Relaxed surfaces of InTl2CdHgTa3O14 (C2/c)

Miller indices refer to the conventional cell with roughly a = 12.8 Å, b = 7.5 Å, c = 12.6 Å, beta = 110.3°. A slab's termination, or an adsorbate's site, needn't be the most stable one. Unless it was free, the lattice is the bulk crystal's, which may come from another functional.

A (010) slab (6 Cd, 6 Hg, 6 In, 84 O, 18 Ta and 12 Tl atoms), relaxed in r2SCAN+rVV10 with the first 68 atoms held:
132
Lattice="12.6107 0 0 -4.4331 11.9832 0 0 0 29.8188" pbc="T T F"
O 3.789 2.546 12.419
O -1.917 9.437 12.419
O 6.457 2.756 12.644
O 8.026 9.227 12.644
O 1.913 0.815 12.888
O 8.434 4.9 12.9
O 6.049 7.084 12.9
O -0.041 11.168 12.888
Tl 0 0 13.031
Tl 6.305 0 13.031
Ta 2.018 2.997 13.003
In -2.217 5.992 13.031
In 4.089 5.992 13.031
Ta -0.146 8.986 13.003
Ta 8.324 2.997 13.059
Ta 6.159 8.986 13.059
O 8.219 0.815 13.174
O 2.129 4.9 13.162
O -0.256 7.084 13.162
O 6.264 11.168 13.174
O 0.152 2.756 13.419
O 1.721 9.227 13.419
O 10.095 2.546 13.643
O 4.388 9.437 13.643
O -1.274 4.932 14.555
O 3.146 7.051 14.555
O 5.276 5.082 14.746
O 9.207 6.901 14.746
Tl 3.153 0 14.818
O 2.586 2.748 14.855
Ta -1.108 2.996 14.909
Hg 5.197 2.996 14.909
Cd 0.936 5.992 14.865
Hg -3.325 8.987 14.909
Ta 2.981 8.987 14.909
O -0.714 9.235 14.855
Cd 9.458 0 14.954
O 7.808 3.244 14.963
Tl 7.241 5.992 15.001
O 6.675 8.74 14.963
O 5.118 0.91 15.073
O -3.246 11.074 15.073
O 11.668 1.059 15.264
O 2.815 10.924 15.264
O 0.3 3.446 16.176
O 1.573 8.537 16.176
O 10.243 3.235 16.4
O 4.24 8.748 16.4
O 2.175 5.177 16.645
O -0.303 6.806 16.645
O 8.265 1.092 16.656
O 6.218 10.891 16.656
In 0 0 16.788
In 6.305 0 16.788
Ta 2.07 2.995 16.76
Ta 8.376 2.995 16.816
Tl -2.217 5.992 16.788
Tl 4.089 5.992 16.788
Ta -0.198 8.988 16.76
Ta 6.107 8.988 16.816
O 1.96 1.092 16.919
O 8.481 5.177 16.931
O 6.002 6.806 16.931
O -0.088 10.891 16.919
O 3.937 3.235 17.175
O -2.065 8.748 17.175
O 6.605 3.446 17.4
O 7.878 8.537 17.4
O 6.564 8.741 7.355
O 1.389 3.23 7.825
O 4.241 8.401 9.027
Ta 6.132 8.861 9.023
Ta 2.251 3.006 9.313
O 6.495 10.881 9.259
O 4.199 3.015 9.48
O 2.373 5.125 9.498
In -4.374 11.894 9.547
O 1.775 1.112 9.564
Tl 4.174 6.203 9.599
O 6.191 6.743 9.591
O 7.953 8.537 9.86
O -2.965 10.608 10.428
O 5.214 0.935 10.931
Hg 3.169 9.102 11.007
Cd 3.148 -0.001 11.094
O 11.499 0.943 11.056
O 1.421 3.267 11.113
O 3.161 11.169 11.068
Ta 5.133 2.778 11.181
Hg 11.257 3.079 11.158
Tl 1.075 5.708 11.188
Ta 9.15 8.878 11.193
Tl 5.116 11.894 11.198
O 8.937 2.672 11.294
Cd 7.251 6.004 11.28
O 5.658 9.293 11.28
O -0.944 5.108 11.399
O 5.029 4.803 11.49
O 2.87 7.022 11.467
O 9.555 7.054 11.472
O 5.466 1.063 18.347
O -3.493 10.794 18.329
O 11.392 1.031 18.352
O 3.144 11.1 18.42
Cd 3.163 0.012 18.539
O 1.569 3.301 18.539
O 0.415 8.663 18.525
Ta 5.061 2.886 18.626
Tl 1.027 5.902 18.621
Ta 9.222 8.77 18.638
Tl 5.163 11.699 18.631
Cd 7.237 5.991 18.725
Hg 2.735 9.07 18.661
O 5.51 9.259 18.706
Hg -0.92 3.11 18.812
O -0.928 5.178 18.751
O 2.977 6.934 18.763
O 9.303 6.927 18.888
O 5.557 4.617 19.391
O 3.864 2.546 19.959
Tl 0.085 0.211 20.22
O 2.102 0.752 20.228
In 4.148 5.902 20.272
O 5.864 7.103 20.254
O 8.287 9.006 20.339
O 6.462 11.117 20.321
Ta 6.34 8.997 20.506
O 2.406 4.89 20.56
O 0.152 2.41 20.791
Ta 2.043 2.87 20.796
O 5.478 9.222 21.994
O 2.475 2.75 22.464

A (010) slab (10 Cd, 10 Hg, 10 In, 140 O, 30 Ta and 20 Tl atoms), relaxed in r2SCAN+rVV10 with the first 84 atoms held:
220
Lattice="12.6107 0 0 -4.4331 11.9832 0 0 0 37.3323" pbc="T T F"
Cd 9.458 0 14.954
O 7.808 3.244 14.963
Tl 7.241 5.992 15.001
O 6.675 8.74 14.963
O 5.118 0.91 15.073
O -3.246 11.074 15.073
O 11.668 1.059 15.264
O 2.815 10.924 15.264
O 0.3 3.446 16.176
O 1.573 8.537 16.176
O 10.243 3.235 16.4
O 4.24 8.748 16.4
O 2.175 5.177 16.645
O -0.303 6.806 16.645
O 8.265 1.092 16.656
O 6.218 10.891 16.656
In 0 0 16.788
In 6.305 0 16.788
Ta 2.07 2.995 16.76
Ta 8.376 2.995 16.816
Tl -2.217 5.992 16.788
Tl 4.089 5.992 16.788
Ta -0.198 8.988 16.76
Ta 6.107 8.988 16.816
O 1.96 1.092 16.919
O 8.481 5.177 16.931
O 6.002 6.806 16.931
O -0.088 10.891 16.919
O 3.937 3.235 17.175
O -2.065 8.748 17.175
O 6.605 3.446 17.4
O 7.878 8.537 17.4
O 5.363 1.059 18.312
O -3.491 10.924 18.312
O 11.424 0.91 18.503
O 3.059 11.074 18.503
Cd 3.153 0 18.622
O 1.503 3.244 18.612
Tl 0.936 5.992 18.574
O 0.369 8.74 18.612
O 8.891 2.748 18.72
Hg -1.108 2.996 18.666
Ta 5.197 2.996 18.666
Cd 7.241 5.992 18.711
Ta -3.325 8.987 18.666
Hg 2.981 8.987 18.666
O 5.592 9.235 18.72
Tl 9.458 0 18.758
O -1.029 5.082 18.829
O 2.902 6.901 18.829
O 5.031 4.932 19.02
O 9.452 7.051 19.02
O 3.789 2.546 19.933
O -1.917 9.437 19.933
O 6.457 2.756 20.157
O 8.026 9.227 20.157
O 1.913 0.815 20.402
O 8.434 4.9 20.413
O 6.049 7.084 20.413
O -0.041 11.168 20.402
Tl 0 0 20.545
Tl 6.305 0 20.545
Ta 2.018 2.997 20.516
In -2.217 5.992 20.545
In 4.089 5.992 20.545
Ta -0.146 8.986 20.516
Ta 8.324 2.997 20.573
Ta 6.159 8.986 20.573
O 8.219 0.815 20.687
O 2.129 4.9 20.676
O -0.256 7.084 20.676
O 6.264 11.168 20.687
O 0.152 2.756 20.932
O 1.721 9.227 20.932
O 10.095 2.546 21.157
O 4.388 9.437 21.157
O -1.274 4.932 22.069
O 3.146 7.051 22.069
Tl 3.153 0 22.331
O 5.276 5.082 22.26
O 9.207 6.901 22.26
O 2.586 2.748 22.369
Cd 0.936 5.992 22.379
O -0.714 9.235 22.369
O 6.651 8.793 7.371
O 1.206 3.334 7.909
O 4.355 8.443 9.055
Ta 6.264 8.846 9.051
Ta 2.223 3.045 9.285
O 6.571 10.943 9.285
O 1.882 1.126 9.442
O 4.207 3.029 9.385
O 2.414 5.155 9.556
Tl 4.22 6.264 9.645
In -4.247 11.921 9.588
O 6.284 6.788 9.666
O 8.161 8.63 9.798
O -2.954 10.735 10.672
O 5.117 0.939 11.049
Hg 3.206 9.137 11.01
Ta 5.044 2.877 11.109
Hg 11.465 3.018 11.141
O 1.503 3.208 11.118
Tl 5.332 11.846 11.058
Cd 3.165 0.001 11.153
O 11.791 0.912 11.172
Ta 9.282 8.892 11.215
O 5.755 9.371 11.239
O 3.281 11.2 11.196
O 9.255 2.081 11.268
O -0.88 5.06 11.345
Tl 1.141 5.788 11.282
Cd 7.338 5.929 11.322
O 4.915 4.853 11.465
O 2.954 7.074 11.495
O 9.422 7.035 11.602
O -1.355 9.003 11.693
O 6.789 2.976 11.764
O 3.898 2.657 12.579
O 8.616 4.717 12.703
O 8.173 9.359 12.663
Ta 8.43 2.757 12.834
Tl 1.817 11.911 12.791
O 1.937 0.85 12.948
In -2.149 5.879 12.939
O 6.104 7.107 12.914
Ta 2.013 2.967 13.017
Ta 6.18 9.037 13.011
O -0.143 11.038 13.009
In 4.147 6.016 13.068
O -0.064 7.046 13.104
Ta -0.145 8.966 13.137
O 2.182 4.885 13.193
Tl -0.048 0.142 13.287
O 1.729 9.176 13.314
O 6.245 11.179 13.266
O 7.889 1.002 13.507
O 0.17 2.812 13.456
O 4.404 9.351 13.632
O 10.142 2.547 13.686
O -1.237 4.976 14.569
O 3.167 7.042 14.62
O 5.306 5.058 14.726
O 9.195 6.853 14.714
O -0.882 9.1 14.835
Tl 3.137 0.111 14.863
O 2.583 2.737 14.869
Hg 5.328 2.969 14.906
Ta -1.127 3.065 14.927
Cd 0.994 6.012 14.89
Ta 3.002 9.01 14.897
Hg 9.186 8.954 14.98
Cd 9.515 0.021 22.442
Ta -1.087 3.018 22.435
Hg 5.097 2.963 22.352
Hg -3.194 8.961 22.427
Ta 2.962 9.057 22.406
O 7.64 3.108 22.498
Tl 7.225 6.102 22.47
O 6.672 8.728 22.463
O 5.106 0.862 22.618
O -3.216 11.049 22.606
O 11.689 1.051 22.712
O 2.851 10.968 22.763
O 1.62 8.538 23.646
O 0.315 3.36 23.7
O -0.633 6.994 23.825
O 4.259 8.803 23.877
O 10.251 3.185 24.018
Tl 4.041 6.134 24.046
O 2.156 5.188 24.067
O 6.271 10.876 24.139
O 8.457 1.054 24.228
Ta 8.377 2.974 24.196
In 0.058 0.025 24.264
Ta 2.091 3.046 24.321
O 8.379 5.047 24.323
Ta 6.102 8.958 24.315
O 2.015 1.115 24.419
O 6.026 6.841 24.384
In 1.94 11.871 24.393
Tl 10.338 5.919 24.542
Ta -0.092 8.749 24.498
O 0.094 10.709 24.629
O 4.085 3.367 24.669
O 7.987 8.649 24.754
O 7.167 3.011 25.639
O -1.733 8.968 25.568
O 5.333 1.044 25.73
O 11.476 1.083 25.837
O -3.607 10.845 25.867
O 3.209 11.052 25.987
Cd -1.184 11.921 26.01
Ta 5.193 2.9 26.117
O 1.666 3.379 26.093
O -0.808 5.208 26.137
O 0.733 8.073 26.064
Tl 5.23 11.779 26.051
Cd 7.254 5.993 26.18
O 3.269 6.904 26.16
Ta 9.132 8.869 26.223
Hg 2.943 9.01 26.191
O 5.592 9.2 26.214
Hg -0.883 3.146 26.322
Tl 1.244 5.855 26.274
O 9.206 6.93 26.283
O 5.568 4.743 26.66
O 4.072 2.638 27.534
Tl 0.132 0.272 27.687
O 2.195 0.796 27.666
In 4.274 5.93 27.744
O 6.503 11.146 27.776
O 5.971 7.117 27.89
O 8.296 9.021 27.948
O 2.482 4.952 28.047
Ta 6.312 9.036 28.048
O 0.266 2.451 28.278
Ta 2.175 2.854 28.281
O 5.294 9.326 29.424
O 2.562 2.801 29.962

A (010) slab (6 Cd, 6 Hg, 6 In, 84 O, 18 Ta and 12 Tl atoms), relaxed in r2SCAN+rVV10 with the first 44 atoms held:
132
Lattice="12.6107 0 0 -4.4331 11.9832 0 0 0 25.2581" pbc="T T F"
O -1.274 4.932 11.207
O 3.146 7.051 11.207
O 5.276 5.082 11.398
O 9.207 6.901 11.398
Tl 3.153 0 11.469
O 2.586 2.748 11.507
Cd 0.936 5.992 11.517
O -0.714 9.235 11.507
Cd 9.458 0 11.605
Ta -1.108 2.996 11.561
Hg 5.197 2.996 11.561
O 7.808 3.244 11.615
O 6.675 8.74 11.615
Hg -3.325 8.987 11.561
Ta 2.981 8.987 11.561
O 5.118 0.91 11.724
Tl 7.241 5.992 11.653
O -3.246 11.074 11.724
O 11.668 1.059 11.915
O 2.815 10.924 11.915
O 0.3 3.446 12.827
O 1.573 8.537 12.827
O 10.243 3.235 13.052
O 4.24 8.748 13.052
O 8.265 1.092 13.308
O 2.175 5.177 13.297
O -0.303 6.806 13.297
O 6.218 10.891 13.308
In 0 0 13.439
In 6.305 0 13.439
Ta 2.07 2.995 13.411
Tl -2.217 5.992 13.439
Tl 4.089 5.992 13.439
Ta -0.198 8.988 13.411
Ta 8.376 2.995 13.467
Ta 6.107 8.988 13.467
O 1.96 1.092 13.571
O 8.481 5.177 13.582
O 6.002 6.806 13.582
O -0.088 10.891 13.571
O 3.937 3.235 13.827
O -2.065 8.748 13.827
O 6.605 3.446 14.051
O 7.878 8.537 14.051
O 5.999 4.435 6.956
O 8.484 7.548 6.956
O 4.492 1.553 7.114
O -2.619 10.43 7.114
Cd 3.153 0 7.712
Hg 11.45 3.039 7.829
O 1.485 3.333 7.769
Cd 7.241 5.992 7.756
O 0.387 8.65 7.769
Hg 3.033 8.944 7.829
O 8.855 2.376 7.886
Ta 5.237 3.048 7.877
Ta 9.246 8.935 7.877
O 5.628 9.607 7.886
O 11.413 0.946 7.958
O -1.029 5.158 8.006
O 2.901 6.825 8.006
O 3.07 11.037 7.958
Tl 0.936 5.992 8.092
Tl 9.458 0 8.165
O 3.96 3.78 9.035
O -2.088 8.203 9.035
O 6.424 2.559 9.219
O 8.059 9.424 9.219
O 8.585 4.909 9.312
O 5.898 7.074 9.312
O 2.024 0.925 9.482
Ta 1.966 3.054 9.501
Ta -0.094 8.929 9.501
O -0.152 11.058 9.482
Ta 8.392 2.939 9.574
Ta 6.091 9.044 9.574
In 4.008 5.94 9.718
In -2.136 6.043 9.718
Tl -0.053 0.199 9.836
Tl 1.925 11.784 9.836
O 1.948 4.953 9.917
O -0.076 7.03 9.917
O 8.196 0.863 10.032
O 6.287 11.12 10.032
O 0.176 2.796 10.092
O 1.696 9.187 10.092
O 10.113 2.595 10.278
O 4.37 9.388 10.278
O 11.468 1.033 15.01
O 5.485 1.085 14.983
Tl 0.936 5.992 15.037
O -3.613 10.898 14.983
O 3.015 10.95 15.01
Tl 9.458 0 15.332
O 1.524 3.544 15.286
O 0.348 8.439 15.286
Cd 3.153 0 15.421
O 9.08 2.762 15.364
Ta 5.193 2.981 15.422
Hg -1.083 3.064 15.399
Cd 7.241 5.992 15.39
Hg 2.956 8.919 15.399
Ta -3.321 9.003 15.422
O 5.403 9.222 15.364
O 5.01 4.938 15.503
O 9.473 7.046 15.503
O -0.974 5.149 15.561
O 2.846 6.835 15.561
O 3.735 2.39 16.499
O -1.863 9.593 16.499
Tl 12.556 0.142 16.923
Tl 1.927 11.842 16.923
O 8.116 0.859 16.951
O 1.795 0.958 16.952
O 6.367 3.037 16.992
O 8.616 4.961 17.025
In 4.11 5.943 17.045
In 10.373 6.04 17.045
O 5.867 7.022 17.025
O 8.116 8.946 16.992
O 0.077 11.025 16.952
O 6.367 11.124 16.951
Ta 8.309 3.02 17.12
Ta 1.924 3.051 17.068
Ta -0.052 8.932 17.068
Ta 6.174 8.963 17.12
O 0.218 2.909 17.658
O 2.673 4.68 17.742
O -0.8 7.303 17.742
O 1.654 9.074 17.658
O 9.305 2.719 18.519
O 5.178 9.264 18.519

A (11-2) slab (6 Cd, 6 Hg, 6 In, 84 O, 18 Ta and 12 Tl atoms), relaxed in r2SCAN+rVV10 with the first 49 atoms held:
132
Lattice="7.4112 0 0 -3.4334 15.9729 0 0 0 29.1218" pbc="T T F"
O 4.478 9.826 12.08
O 5.057 0.56 12.246
O 0.802 6.157 12.444
O 1.898 3.537 12.522
O 0.132 11.186 12.569
Ta 0.103 4.353 12.653
In 3.809 4.353 12.653
Hg -1.614 12.339 12.653
In 2.092 12.339 12.653
O 4.052 13.493 12.736
O 5.719 5.169 12.783
O 6.815 2.549 12.862
O 2.561 8.146 13.059
O -0.294 14.853 13.225
O 5.554 8.019 13.601
O 0.004 0.198 13.783
Tl 0.15 9.381 13.793
Ta 5.625 1.45 13.889
Cd 1.936 1.474 13.88
O 4.039 2.518 13.93
Ta 3.88 9.404 13.854
O 2.455 10.657 14.097
O 1.726 13.29 14.468
O 0.288 4.629 14.591
O -2.222 10.661 14.575
O 3.588 5.187 14.758
O 1.617 15.968 15.015
Hg 2.007 6.529 15.05
Tl 5.713 6.529 15.05
O -1.036 13.064 15.086
Ta 0.291 14.516 15.05
Tl 3.996 14.516 15.05
O 0.427 7.872 15.343
O 6.236 2.398 15.526
O 3.726 8.43 15.51
O -1.145 15.742 15.633
O 1.56 2.402 16.003
Ta 0.135 3.655 16.247
O -0.024 10.541 16.171
Ta -1.61 11.609 16.212
Cd 2.079 11.585 16.221
Tl 3.864 3.678 16.308
O 4.01 12.861 16.318
O 5.872 5.04 16.5
O 0.875 14.179 16.876
O 1.454 4.913 17.041
O 4.611 10.51 17.239
O 5.706 7.89 17.318
O 3.941 15.539 17.365
O 4.031 0.971 6.768
O -0.265 5.76 7.484
O -0.781 14.038 7.583
O 3.978 6.804 7.789
Hg 2.176 7.873 7.786
O 4.76 11.768 7.837
Ta 0.121 15.778 7.961
In -1.347 7.532 8.14
O 0.369 8.745 8.076
O 1.931 14.876 8.061
O 1.652 0.522 8.216
In 3.797 15.656 8.326
O 3.599 11.199 8.474
O 1.517 3.6 8.69
O 0.229 11.878 8.947
Ta -1.491 12.927 8.952
Ta 0.319 5.028 9.095
Cd 2.18 12.937 9.236
Tl 3.894 5.327 9.331
O 4.255 13.946 9.438
O 5.302 8.952 9.48
O 6.015 6.08 9.728
O 1.549 6.264 9.721
O 3.866 0.494 9.78
O 7.062 0.872 10.097
Tl 1.824 2.04 10.085
Tl 0.251 10.147 10.094
O 2.682 8.685 10.224
Ta 4.044 10.188 10.244
Hg 5.518 2.237 10.345
O -1.983 11.543 10.356
O -0.781 14.052 10.448
O 3.904 3.549 10.486
O -0.192 4.03 10.691
O 2.456 11.27 10.852
O 1.754 14.068 11.296
O 3.538 6.207 11.443
O 0.23 8.497 11.399
Ta 0.265 15.299 11.449
Ta 1.967 7.369 11.452
Cd 5.728 7.191 11.589
Tl 3.943 15.299 11.616
O 2.021 0.648 11.674
Hg 5.647 0.726 17.425
O 3.861 1.799 17.426
In 1.883 0.668 17.472
Ta 3.89 8.723 17.455
In 0.15 8.817 17.588
O 3.217 6.918 17.676
O 2.137 9.49 17.669
O -1.054 12.515 17.826
O -0.418 3.071 18.026
O 1.902 12.405 18.251
O 3.816 4.573 18.443
Tl 3.862 13.677 18.517
Cd 5.692 5.947 18.551
Ta 2.01 5.835 18.714
O 0.496 6.933 18.672
Ta 0.227 13.723 18.702
O -1.128 15.027 18.888
O 1.605 1.694 19.312
O 4.34 8.802 19.406
O 1.713 15.023 19.379
Tl 3.429 2.79 19.507
O -0.128 9.803 19.511
O 1.506 4.322 19.811
Hg -1.712 11.069 19.877
Tl 1.794 11.074 19.905
Ta -0.137 3.28 20.006
O 5.441 1.956 20.099
O 4.044 12.273 20.068
O 6.23 4.76 20.3
O 0.3 12.738 20.289
O 2.76 6.64 20.394
Ta 5.233 0.205 20.866
Ta 3.517 8.262 20.976
Cd 1.416 0.484 21.296
Tl -0.179 7.814 21.392
O 2.304 9.649 21.381
O 0.318 2.404 21.538
O 3.579 0.242 21.671
O 3.339 15.675 21.687
O 4.849 8.071 22.144

A (11-2) slab (10 Cd, 10 Hg, 10 In, 140 O, 30 Ta and 20 Tl atoms), relaxed in r2SCAN+rVV10 with the first 86 atoms held:
220
Lattice="7.4112 0 0 -3.4334 15.9729 0 0 0 38.7133" pbc="T T F"
O 3.588 5.187 14.758
O 1.617 15.968 15.015
Hg 2.007 6.529 15.05
Tl 5.713 6.529 15.05
O -1.036 13.064 15.086
Ta 0.291 14.516 15.05
Tl 3.996 14.516 15.05
O 0.427 7.872 15.343
O 6.236 2.398 15.526
O 3.726 8.43 15.51
O -1.145 15.742 15.633
O 1.56 2.402 16.003
Ta 0.135 3.655 16.247
O -0.024 10.541 16.171
Ta -1.61 11.609 16.212
Cd 2.079 11.585 16.221
Tl 3.864 3.678 16.308
O 4.01 12.861 16.318
O 5.872 5.04 16.5
O 0.875 14.179 16.876
O 1.454 4.913 17.041
O 4.611 10.51 17.239
O 5.706 7.89 17.318
In 1.923 0.719 17.448
Hg 5.628 0.719 17.448
In 0.206 8.706 17.448
Ta 3.912 8.706 17.448
O 3.941 15.539 17.365
O 3.883 1.873 17.532
O 2.117 9.521 17.578
O 3.212 6.902 17.657
O -1.042 12.498 17.855
O -0.463 3.233 18.02
O 1.952 12.372 18.397
O 3.813 4.551 18.579
Tl 3.959 13.734 18.589
Ta 0.277 13.757 18.649
Ta 2.022 5.803 18.685
Cd 5.745 5.827 18.676
O 0.436 6.871 18.725
O -1.147 15.009 18.893
O 1.557 1.67 19.264
O 4.097 8.982 19.387
O 1.587 15.014 19.37
O -0.015 9.54 19.554
Ta 0.122 2.896 19.846
Tl 3.827 2.896 19.846
O 1.448 4.348 19.811
Hg -1.595 10.882 19.846
Tl 2.11 10.882 19.846
O 6.206 1.444 19.881
O 4.236 12.225 20.138
O 2.634 6.751 20.322
O 0.124 12.783 20.306
O 6.097 4.122 20.428
O 5.368 6.755 20.799
Ta 3.944 8.008 21.043
O 3.785 14.894 20.967
Cd -1.524 15.938 21.017
Ta 2.199 15.962 21.007
O 3.841 1.241 21.113
Tl 0.262 8.031 21.104
O 2.269 9.393 21.296
O 0.706 2.559 21.672
O 5.263 9.266 21.837
O 1.008 14.863 22.035
O 2.104 12.243 22.114
O 3.772 3.919 22.16
Hg 2.026 5.072 22.244
In 5.731 5.072 22.244
Ta 0.309 13.059 22.244
In 4.015 13.059 22.244
O 0.28 6.226 22.328
O -1.486 13.874 22.374
O -0.39 11.255 22.453
O 6.2 0.879 22.651
O 3.346 7.586 22.816
O 1.782 0.752 23.192
Ta 0.108 2.137 23.445
Tl 3.79 2.114 23.384
O 0.21 8.904 23.375
Ta -1.58 10.156 23.481
Cd 2.142 10.18 23.471
O 4.245 11.224 23.521
O 6.095 3.39 23.689
O 5.366 6.023 24.06
O 4.017 0.882 6.716
O -0.275 5.704 7.495
O -0.791 14.001 7.558
Hg 2.203 7.815 7.73
O 4.007 6.762 7.781
O 4.74 11.793 7.843
Ta 0.108 15.733 7.947
O 0.389 8.688 7.954
In -1.347 7.502 8.092
O 1.922 14.837 8.101
O 1.642 0.481 8.208
In 3.781 15.634 8.358
O 3.585 11.218 8.481
O 1.455 3.551 8.702
O 0.243 11.84 8.903
Ta -1.47 12.904 8.951
Ta 0.33 5.027 9.114
O 5.331 9.032 9.328
Cd 2.185 12.918 9.273
Tl 3.921 5.351 9.398
O 4.296 13.946 9.502
O 6.044 6.133 9.748
O 1.631 6.231 9.683
O 3.849 0.513 9.75
Tl 0.204 10.052 9.923
O 7.044 0.845 10.119
Tl 1.799 1.986 10.062
O 2.711 8.681 10.161
Ta 4.065 10.168 10.228
Hg 5.504 2.239 10.341
O -1.952 11.529 10.372
O -0.672 14.029 10.393
O 3.891 3.568 10.533
O -0.25 4.026 10.687
O 2.532 11.287 10.871
O 0.222 8.464 11.251
O 1.853 14.12 11.349
Ta 1.969 7.419 11.441
Ta 0.31 15.313 11.427
O 3.545 6.251 11.522
Tl 4.012 15.206 11.627
O 2.009 0.6 11.667
Cd 5.769 7.169 11.651
O 4.522 9.682 12.037
O 4.954 0.672 12.237
O 0.768 6.148 12.275
O 1.862 3.522 12.514
Ta 0.089 4.33 12.628
O 0.235 11.121 12.615
Hg -1.506 12.295 12.64
In 3.752 4.359 12.72
In 2.154 12.312 12.667
O 4.134 13.388 12.845
O 6.79 2.543 12.862
O 5.691 5.129 12.87
O 2.45 8.259 13.059
O -0.291 14.792 13.152
O 5.592 8.043 13.651
O -0.033 0.192 13.762
Cd 1.902 1.479 13.862
Ta 5.593 1.469 13.912
Ta 3.949 9.416 13.874
Tl 0.24 9.48 13.933
O 3.999 2.531 13.984
O 2.554 10.684 14.14
O -2.164 10.652 14.538
O 1.714 13.293 14.457
O 0.306 4.63 14.559
O 1.426 3.371 24.15
O 0.522 13.24 24.174
O 3.782 13.931 24.299
O 2.684 5.731 24.645
Tl 0.286 7.245 24.622
O 5.24 8.693 24.571
Ta 3.936 7.248 24.697
Tl -1.445 15.221 24.655
Hg 2.184 15.21 24.658
O 4.078 0.6 24.93
O -0.092 1.183 25.106
O -0.936 11.035 25.1
O 2.391 8.44 25.163
O 1.831 11.13 25.576
O 3.644 3.226 25.724
Cd 5.692 4.347 25.73
Ta 2.058 4.32 25.796
O 0.288 5.538 25.814
Tl 4.027 12.352 25.801
Ta 0.339 12.305 25.913
O -1.349 13.608 26.022
O 4.37 7.12 26.532
O 1.943 0.485 26.737
O 1.486 13.634 26.731
O 0.917 3.166 26.85
O 0.152 8.218 26.944
Ta 0.128 1.405 27.016
Hg -1.568 9.392 27.006
O 4.064 10.468 26.984
In 3.797 1.486 27.116
In 2.102 9.324 27.053
O 5.81 2.209 27.319
O 3.351 15.603 27.252
O 2.609 5.242 27.393
O -0.196 11.596 27.636
O 5.495 5.201 27.736
O 3.957 13.27 27.95
Tl 0.084 6.374 28.067
Cd -1.517 14.584 28.079
O 0.679 15.655 28.33
Ta 3.83 6.458 28.357
Ta 2.189 14.535 28.354
O 2.407 7.696 28.573
O 0.721 1.353 28.942
O 1.865 10.366 28.888
O 3.511 2.516 29.021
O 5.309 7.731 28.997
Tl 3.687 11.485 29.049
Tl 5.442 3.756 29.342
Hg 1.907 3.744 29.408
O 1.718 12.989 29.433
O 0.222 4.911 29.563
Ta 0.104 11.91 29.589
O -1.784 10.615 29.714
O -0.999 13.368 29.81
O 3.94 5.394 29.873
O 2.971 15.305 30.015
Ta -0.181 0.952 30.521
Ta 5.451 8.867 30.493
O 6.037 2.366 30.835
Cd 1.651 9.083 30.824
Tl 3.509 0.604 30.965
O 0.517 11.005 31.11
O -0.406 8.316 31.259
O 3.805 8.849 31.307
O 1.101 0.793 31.743
